Relaxed crystal structures

K2NaGdF6 (Fm-3m), relaxed in r2SCAN:
{"group": "Fm-3m", "cell": {"a": 8.811}, "sites": [["Gd", "4a", 0, 0, 0], ["Na", "4b", 0.5, 0.5, 0.5], ["K", "8c", 0.25, 0.25, 0.25], ["F", "24e", 0.249, 0, 0]]}

KGdF4 (P4/mmm), relaxed in r2SCAN:
{"group": "P4/mmm", "cell": {"a": 3.904, "c": 6.171}, "sites": [["Gd", "1a", 0, 0, 0], ["K", "1d", 0.5, 0.5, 0.5], ["F", "4i", 0, 0.5, 0.2077]]}

KGdPd6 (P4/mmm), relaxed in r2SCAN:
{"group": "P4/mmm", "cell": {"a": 4.165, "c": 8.214}, "sites": [["Gd", "1a", 0, 0, 0], ["K", "1b", 0, 0, 0.5], ["Pd", "1c", 0.5, 0.5, 0], ["Pd", "1d", 0.5, 0.5, 0.5], ["Pd", "4i", 0, 0.5, 0.2406]]}

KGdPt5Cd2 (R-3m), relaxed in r2SCAN:
{"group": "R-3m", "cell": {"a": 5.597, "c": 39.571}, "sites": [["K", "6c", 0, 0, 0.0468], ["Gd", "6c", 0, 0, 0.1455], ["Pt", "3b", 0, 0, 0.5], ["Cd", "6c", 0, 0, 0.2765], ["Cd", "6c", 0, 0, 0.3911], ["Pt", "9e", 0.5, 0, 0], ["Pt", "18h", 0.5045, 0.4955, 0.1146]]}
